Relaxed crystal structures

HgGa4As4S (I-4), relaxed in r2SCAN+rVV10:
{"group": "I-4", "cell": {"a": 9, "c": 5.691}, "sites": [["Hg", "2a", 0, 0, 0], ["Ga", "8g", 0.1994, 0.4012, -0.003], ["As", "8g", 0.2102, 0.8936, 0.2641], ["S", "2c", 0, 0.5, 0.25]]}
